Relaxed structures from a DFT study of Mg on Ga's site at the Ga core of the Lomer edge dislocation in GaAs (F-43m)

They can include metastable forms and reference structures, such as a clean host or a free molecule. Learned potentials proposed many of the starting structures, and made any amorphous part.

The defect in the dipole's cell (As280Ga279Mg, charge +1), relaxed in r2SCAN:
560
Lattice="19.9079 -20.1493 -2.0116 19.9108 20.1493 1.9971 0 0 16.0337" pbc="T T T"
Ga 19.957 -18.001 -0.01
As 22.052 -16.569 -0.014
As 18.076 -16.51 -0.011
Ga 20.446 -12.251 -0.013
Ga 24.436 -12.287 -0.015
Ga 16.553 -12.139 -0.011
Ga 12.635 -11.973 -0.007
As 26.5 -10.866 -0.001
As 18.537 -10.751 -0.011
As 22.456 -10.814 -0.012
As 10.618 -10.667 -0.005
As 14.642 -10.673 -0.01
Ga 8.621 -6.669 0
Ga 12.607 -6.67 -0.01
Ga 16.512 -6.559 -0.011
Ga 20.382 -6.476 -0.01
Ga 24.384 -6.467 -0.01
Ga 28.472 -6.385 -0.011
Ga 32.584 -6.384 -0.011
As 10.617 -5.365 -0.004
As 6.717 -5.221 0
As 14.514 -5.22 -0.008
As 18.369 -5.035 -0.009
As 22.325 -5.022 -0.009
As 26.362 -4.975 -0.01
As 34.693 -4.975 -0.012
As 30.528 -4.857 -0.011
Ga 9.391 -1.242 -0.005
Ga 11.827 -1.245 -0.003
Ga 5.56 -0.815 -0.003
Ga 15.666 -0.816 -0.005
Ga 1.544 -0.736 -0.002
Ga 19.69 -0.737 -0.007
Ga 23.733 -0.697 -0.008
Ga 37.324 -0.696 -0.015
Ga 27.824 -0.621 -0.01
Ga 33.234 -0.62 -0.013
As 19.551 -19.401 1.994
Ga 18.297 -15.094 1.992
Ga 22.268 -15.144 1.989
As 20.334 -13.674 1.991
As 24.356 -13.747 1.987
As 16.48 -13.515 1.994
Ga 18.543 -9.359 1.993
Ga 22.464 -9.369 1.992
Ga 26.497 -9.388 1.998
Ga 10.617 -9.325 1.999
Ga 14.639 -9.328 1.993
As 8.606 -8.012 2.003
As 12.63 -8.013 1.995
As 16.588 -7.928 1.994
As 20.481 -7.899 1.994
As 24.465 -7.922 1.997
As 28.516 -7.879 1.994
Ga 10.607 -4.036 2
Ga 6.83 -3.86 2.007
Ga 14.392 -3.859 1.996
Ga 18.168 -3.623 1.995
Ga 22.137 -3.593 1.995
Ga 26.228 -3.522 1.994
Ga 34.83 -3.521 1.992
Ga 30.53 -3.365 1.993
As 8.785 -2.521 1.998
As 12.437 -2.522 2.007
As 5.108 -2.212 1.999
As 16.12 -2.211 1.998
As 20.054 -2.143 1.997
As 24.065 -2.115 1.996
As 36.989 -2.114 1.99
As 28.228 -2.022 1.994
As 32.829 -2.022 1.991
Ga 8.233 1.883 2.024
Ga 12.991 1.878 2.031
Ga 4.079 2.104 1.998
Ga 17.152 2.1 1.999
Ga 21.187 2.146 1.999
Ga 25.131 2.206 1.997
Ga 35.926 2.209 1.988
Ga 28.795 2.684 1.993
Ga 32.262 2.685 1.992
As 14.961 3.447 1.997
As 6.27 3.454 1.987
As 19.09 3.575 2.002
As 23.07 3.637 2
As 26.772 3.936 1.995
As 34.284 3.938 1.99
As 30.528 4.283 1.992
Ga 8.571 7.727 1.983
Ga 12.666 7.727 1.984
Ga 16.707 7.859 2.002
Ga 20.697 7.895 2.002
Ga 24.593 8.01 1.998
Ga 28.511 8.176 1.994
As 10.619 9.231 1.998
As 14.645 9.282 2.013
As 18.687 9.331 2.003
As 22.607 9.395 2.001
As 26.505 9.476 1.998
Ga 24.63 13.588 2
Ga 16.764 13.682 2.001
Ga 20.763 13.672 2
As 18.82 15.126 1.998
As 22.774 15.113 1.998
As 10.615 2.995 2.062
Ga 19.953 -18.002 3.998
As 22.047 -16.566 3.995
As 18.075 -16.509 3.997
Ga 20.451 -12.252 3.995
Ga 24.444 -12.292 3.992
Ga 16.555 -12.139 3.998
Ga 12.636 -11.973 4.001
As 26.519 -10.89 3.994
As 18.54 -10.752 3.997
As 22.464 -10.817 3.995
As 10.618 -10.667 4.003
As 14.644 -10.674 3.998
Ga 8.62 -6.671 4.008
Ga 12.607 -6.672 3.998
Ga 16.514 -6.561 3.998
Ga 20.383 -6.477 3.998
Ga 24.384 -6.467 4
Ga 28.474 -6.385 3.997
Ga 32.582 -6.385 3.997
As 10.617 -5.368 4.004
As 6.716 -5.224 4.008
As 14.514 -5.223 4
As 18.37 -5.035 3.999
As 22.326 -5.022 4.001
As 26.363 -4.975 3.999
As 34.692 -4.976 3.997
As 30.528 -4.857 3.998
Ga 9.391 -1.245 4.007
Ga 11.827 -1.247 4.01
Ga 5.54 -0.83 4.012
Ga 15.686 -0.831 4.01
Ga 1.539 -0.737 4.005
Ga 19.695 -0.738 4.001
Ga 23.735 -0.697 4
Ga 37.322 -0.696 3.993
Ga 27.825 -0.621 3.998
Ga 33.233 -0.62 3.995
As 7.725 0.503 4.01
As 13.504 0.498 4.021
As 3.673 0.697 4.001
As 17.56 0.694 4.002
As 21.593 0.747 4.003
As 25.628 0.821 4.001
As 35.429 0.823 3.992
As 29.285 1.348 3.997
As 31.772 1.348 3.996
Ga 10.617 4.575 3.994
Ga 6.42 4.901 3.991
Ga 14.811 4.896 3.997
Ga 18.874 5.001 4.004
Ga 22.848 5.052 4.003
Ga 26.681 5.308 3.999
Ga 34.377 5.31 3.994
Ga 30.529 5.582 3.996
As 8.592 6.2 3.989
As 12.642 6.199 3.991
As 16.785 6.397 4.005
As 20.81 6.47 4.006
As 24.666 6.633 4.002
As 28.519 6.843 3.998
As 32.538 6.843 3.994
Ga 10.62 10.734 3.996
Ga 14.65 10.762 4.011
Ga 18.681 10.777 4.007
Ga 22.601 10.788 4.005
Ga 26.506 10.821 4.003
As 16.681 12.226 4.009
As 20.663 12.248 4.004
As 24.556 12.219 4.003
As 12.631 12.27 4.005
Ga 22.972 16.526 4.001
Ga 19.009 16.557 4.003
As 21.089 18.007 3.999
As 19.552 -19.401 6.003
Ga 18.297 -15.094 6.001
Ga 22.267 -15.144 6
As 20.334 -13.674 6
As 24.355 -13.744 5.999
As 16.48 -13.514 6.002
Ga 18.546 -9.36 6.001
Ga 22.469 -9.372 6
Ga 26.509 -9.405 6.001
Ga 10.617 -9.326 6.007
Ga 14.64 -9.329 6.001
As 8.605 -8.014 6.011
As 12.631 -8.015 6.003
As 16.59 -7.93 6.002
As 20.485 -7.901 6.001
As 24.474 -7.931 6.001
As 28.517 -7.882 6.001
Ga 10.607 -4.041 6.009
Ga 6.829 -3.864 6.015
Ga 14.393 -3.863 6.003
Ga 18.174 -3.628 6.005
Ga 22.137 -3.592 6.003
Ga 26.229 -3.521 6.002
Ga 34.828 -3.521 6
Ga 30.53 -3.364 6.001
As 8.785 -2.526 6.006
As 12.438 -2.527 6.015
As 5.103 -2.22 6.013
As 16.126 -2.22 6.011
As 20.056 -2.143 6.005
As 24.066 -2.114 6.004
As 36.988 -2.114 5.998
As 28.228 -2.021 6.003
As 32.828 -2.021 6
Ga 8.188 1.897 6.006
Ga 13.035 1.894 6.013
Ga 4.061 2.096 6.007
Ga 17.169 2.093 6.007
Ga 21.191 2.145 6.007
Ga 25.132 2.207 6.006
Ga 35.925 2.209 5.996
Ga 28.795 2.685 6.002
Ga 32.262 2.685 6
As 10.615 3.096 6.025
As 6.246 3.459 6.002
As 14.984 3.453 6.011
As 19.095 3.578 6.01
As 23.07 3.638 6.008
As 26.772 3.937 6.004
As 34.284 3.938 5.998
As 30.528 4.283 6.001
Ga 8.607 7.7 5.997
Ga 12.63 7.7 5.998
Ga 16.698 7.854 6.009
Ga 20.692 7.894 6.01
Ga 24.59 8.009 6.006
Ga 28.511 8.176 6.002
As 10.618 9.233 6.005
As 14.625 9.258 6.007
As 18.68 9.327 6.01
As 22.604 9.394 6.008
As 26.503 9.475 6.006
Ga 24.628 13.586 6.009
Ga 16.764 13.682 6.012
Ga 20.762 13.671 6.008
As 18.82 15.127 6.008
As 22.774 15.112 6.005
Ga 19.953 -18.002 8.007
As 22.047 -16.566 8.005
As 18.075 -16.509 8.006
Ga 20.451 -12.252 8.005
Ga 24.444 -12.292 8.006
Ga 16.555 -12.139 8.007
Ga 12.636 -11.973 8.01
As 26.519 -10.89 8.008
As 18.541 -10.752 8.006
As 22.464 -10.817 8.004
As 10.618 -10.667 8.012
As 14.644 -10.673 8.007
Ga 8.619 -6.674 8.016
Ga 12.608 -6.675 8.007
Ga 16.515 -6.562 8.005
Ga 20.385 -6.48 8.005
Ga 24.385 -6.467 8.003
Ga 28.474 -6.385 8.006
Ga 32.582 -6.385 8.005
As 10.617 -5.372 8.012
As 6.715 -5.226 8.016
As 14.515 -5.225 8.008
As 18.373 -5.04 8.008
As 22.327 -5.023 8.005
As 26.364 -4.976 8.005
As 34.691 -4.976 8.004
As 30.528 -4.857 8.005
Ga 9.392 -1.247 8.012
Ga 11.827 -1.25 8.015
Ga 5.543 -0.826 8.014
Ga 15.683 -0.827 8.012
Ga 1.537 -0.74 8.015
Ga 19.696 -0.741 8.01
Ga 23.735 -0.697 8.009
Ga 37.322 -0.696 8.002
Ga 27.825 -0.621 8.007
Ga 33.233 -0.62 8.004
As 7.739 0.515 8.008
As 13.489 0.51 8.019
As 3.672 0.695 8.012
As 17.56 0.692 8.014
As 21.592 0.747 8.011
As 25.628 0.821 8.01
As 35.429 0.823 8.001
As 29.285 1.348 8.006
As 31.772 1.349 8.005
Ga 10.617 4.622 8.013
Ga 6.413 4.901 8.01
Ga 14.817 4.896 8.016
Ga 18.875 5.001 8.015
Ga 22.848 5.053 8.012
Ga 26.68 5.309 8.008
Ga 34.377 5.31 8.002
Ga 30.529 5.582 8.005
As 8.586 6.206 8.012
As 12.648 6.205 8.014
As 16.787 6.399 8.017
As 20.809 6.471 8.015
As 24.665 6.634 8.011
As 28.518 6.843 8.007
As 32.538 6.843 8.003
Ga 10.619 10.733 8.013
Ga 14.637 10.744 8.014
Ga 18.676 10.774 8.014
Ga 22.598 10.786 8.013
Ga 26.504 10.82 8.011
As 16.672 12.216 8.013
As 20.659 12.245 8.011
As 24.554 12.217 8.011
As 12.629 12.267 8.013
Ga 22.967 16.52 8.012
Ga 19.009 16.558 8.01
As 21.088 18.007 8.007
As 19.551 -19.401 10.011
Ga 18.297 -15.094 10.01
Ga 22.268 -15.144 10.011
As 20.334 -13.674 10.009
As 24.356 -13.746 10.01
As 16.48 -13.514 10.011
Ga 18.544 -9.359 10.009
Ga 22.465 -9.37 10.008
Ga 26.497 -9.388 10.004
Ga 10.617 -9.326 10.016
Ga 14.639 -9.329 10.01
As 8.605 -8.014 10.021
As 12.63 -8.014 10.013
As 16.589 -7.929 10.011
As 20.482 -7.899 10.01
As 24.465 -7.922 10.005
As 28.516 -7.879 10.009
Ga 10.607 -4.042 10.014
Ga 6.829 -3.864 10.022
Ga 14.394 -3.863 10.01
Ga 18.174 -3.629 10.01
Ga 22.139 -3.594 10.011
Ga 26.228 -3.522 10.01
Ga 34.829 -3.522 10.008
Ga 30.53 -3.366 10.01
As 8.785 -2.526 10.012
As 12.438 -2.528 10.021
As 5.102 -2.22 10.014
As 16.126 -2.22 10.013
As 20.056 -2.144 10.015
As 24.066 -2.115 10.012
As 36.988 -2.114 10.006
As 28.228 -2.022 10.011
As 32.828 -2.022 10.008
Ga 8.188 1.897 10.014
Ga 13.035 1.894 10.02
Ga 4.06 2.096 10.019
Ga 17.169 2.093 10.019
Ga 21.191 2.145 10.016
Ga 25.132 2.207 10.014
Ga 35.925 2.209 10.005
Ga 28.795 2.685 10.01
Ga 32.262 2.685 10.009
As 10.615 3.096 10.002
As 6.246 3.459 10.017
As 14.984 3.453 10.025
As 19.095 3.578 10.02
As 23.07 3.638 10.017
As 26.772 3.937 10.012
As 34.284 3.938 10.007
As 30.528 4.283 10.009
Ga 8.607 7.7 10.028
Ga 12.63 7.7 10.03
Ga 16.698 7.854 10.023
Ga 20.692 7.894 10.019
Ga 24.59 8.009 10.015
Ga 28.51 8.176 10.011
As 10.618 9.233 10.021
As 14.625 9.258 10.021
As 18.68 9.328 10.02
As 22.604 9.394 10.017
As 26.503 9.476 10.015
Ga 24.627 13.585 10.016
Ga 16.763 13.682 10.013
Ga 20.76 13.668 10.016
As 18.819 15.126 10.013
As 22.771 15.108 10.014
Ga 19.957 -18.001 12.015
As 22.052 -16.57 12.013
As 18.076 -16.51 12.014
Ga 20.446 -12.251 12.013
Ga 24.436 -12.287 12.013
Ga 16.553 -12.139 12.015
Ga 12.635 -11.973 12.018
As 26.5 -10.866 12.002
As 18.537 -10.751 12.014
As 22.456 -10.814 12.011
As 10.618 -10.667 12.021
As 14.642 -10.673 12.015
Ga 8.62 -6.671 12.025
Ga 12.607 -6.672 12.016
Ga 16.514 -6.561 12.014
Ga 20.382 -6.477 12.015
Ga 24.384 -6.467 12.013
Ga 28.472 -6.385 12.014
Ga 32.584 -6.385 12.014
As 10.616 -5.368 12.021
As 6.716 -5.224 12.025
As 14.514 -5.223 12.017
As 18.369 -5.035 12.017
As 22.326 -5.023 12.016
As 26.362 -4.975 12.014
As 34.693 -4.975 12.013
As 30.528 -4.857 12.014
Ga 9.391 -1.245 12.017
Ga 11.828 -1.247 12.019
Ga 5.54 -0.83 12.015
Ga 15.687 -0.831 12.013
Ga 1.538 -0.738 12.024
Ga 19.695 -0.739 12.019
Ga 23.735 -0.698 12.017
Ga 37.322 -0.696 12.01
Ga 27.825 -0.622 12.015
Ga 33.233 -0.62 12.012
As 7.725 0.503 12.007
As 13.504 0.498 12.017
As 3.672 0.696 12.024
As 17.56 0.694 12.025
As 21.592 0.747 12.02
As 25.628 0.82 12.018
As 35.428 0.822 12.009
As 29.285 1.347 12.014
As 31.772 1.348 12.013
Ga 10.617 4.575 12.033
Ga 6.419 4.901 12.03
Ga 14.811 4.896 12.035
Ga 18.874 5.001 12.025
Ga 22.848 5.052 12.021
Ga 26.681 5.309 12.017
Ga 34.377 5.31 12.011
Ga 30.529 5.582 12.014
As 8.592 6.2 12.036
As 12.642 6.199 12.038
As 16.785 6.397 12.028
As 20.81 6.47 12.024
As 24.666 6.633 12.019
As 28.519 6.843 12.016
As 32.538 6.843 12.011
Ga 10.62 10.734 12.03
Ga 14.649 10.762 12.017
Ga 18.68 10.776 12.022
Ga 22.6 10.787 12.022
Ga 26.505 10.82 12.02
As 16.681 12.226 12.017
As 20.662 12.247 12.021
As 24.555 12.217 12.021
As 12.631 12.27 12.021
Ga 22.966 16.52 12.017
Ga 19.007 16.556 12.018
As 21.086 18.005 12.017
As 19.555 -19.401 14.019
Ga 18.29 -15.094 14.018
Ga 22.251 -15.142 14.017
As 20.321 -13.673 14.017
As 24.325 -13.743 14.015
As 16.475 -13.514 14.019
Ga 18.543 -9.359 14.018
Ga 22.464 -9.369 14.017
Ga 26.5 -9.393 14.018
Ga 10.617 -9.325 14.025
Ga 14.639 -9.328 14.019
As 8.606 -8.012 14.029
As 12.63 -8.013 14.021
As 16.588 -7.928 14.02
As 20.481 -7.899 14.019
As 24.467 -7.924 14.018
As 28.516 -7.879 14.018
Ga 10.607 -4.036 14.024
Ga 6.83 -3.86 14.03
Ga 14.392 -3.859 14.019
Ga 18.168 -3.623 14.021
Ga 22.137 -3.593 14.02
Ga 26.227 -3.521 14.019
Ga 34.83 -3.521 14.017
Ga 30.53 -3.366 14.018
As 8.785 -2.52 14.02
As 12.437 -2.522 14.029
As 5.108 -2.212 14.028
As 16.12 -2.211 14.026
As 20.054 -2.143 14.023
As 24.064 -2.115 14.021
As 36.99 -2.114 14.015
As 28.228 -2.022 14.019
As 32.829 -2.022 14.017
Ga 8.234 1.883 13.996
Ga 12.991 1.879 14.002
Ga 4.078 2.104 14.027
Ga 17.152 2.1 14.028
Ga 21.187 2.145 14.023
Ga 25.131 2.206 14.022
Ga 35.926 2.208 14.013
Ga 28.795 2.684 14.018
Ga 32.262 2.685 14.017
As 10.615 2.995 13.966
As 14.961 3.447 14.039
As 6.27 3.453 14.031
As 19.09 3.575 14.029
As 23.069 3.637 14.025
As 26.772 3.936 14.02
As 34.284 3.937 14.015
As 30.528 4.283 14.018
Ga 8.571 7.727 14.042
Ga 12.666 7.727 14.044
Ga 16.706 7.858 14.03
Ga 20.697 7.895 14.027
Ga 24.593 8.01 14.024
Ga 28.511 8.176 14.02
As 10.618 9.231 14.029
As 14.645 9.282 14.015
As 18.687 9.33 14.027
As 22.607 9.395 14.026
As 26.504 9.476 14.024
Ga 24.628 13.587 14.025
Ga 16.763 13.681 14.025
Ga 20.763 13.671 14.025
As 18.82 15.126 14.023
As 22.774 15.112 14.024
As 7.75 0.527 16.025
As 13.478 0.522 16.036
As 3.68 0.698 16.029
As 17.552 0.695 16.031
As 21.589 0.747 16.028
As 25.627 0.82 16.026
As 35.43 0.822 16.018
As 29.285 1.347 16.023
As 31.772 1.348 16.021
Mg 10.616 4.626 16.03
Ga 6.402 4.938 16.027
Ga 14.829 4.932 16.033
Ga 18.891 5.004 16.031
Ga 22.856 5.052 16.029
Ga 26.684 5.308 16.025
Ga 34.374 5.309 16.019
Ga 30.529 5.581 16.022
As 8.515 6.266 16.029
As 12.72 6.265 16.031
As 16.817 6.4 16.034
As 20.823 6.471 16.032
As 24.671 6.634 16.028
As 28.52 6.843 16.024
As 32.537 6.844 16.02
Ga 10.62 10.734 16.03
Ga 14.646 10.756 16.031
Ga 18.68 10.777 16.031
Ga 22.601 10.788 16.03
Ga 26.505 10.821 16.028
As 16.679 12.223 16.03
As 20.663 12.248 16.029
As 24.556 12.219 16.029
As 12.631 12.27 16.03
Ga 22.973 16.526 16.028
Ga 19.009 16.557 16.028
As 21.089 18.007 16.025
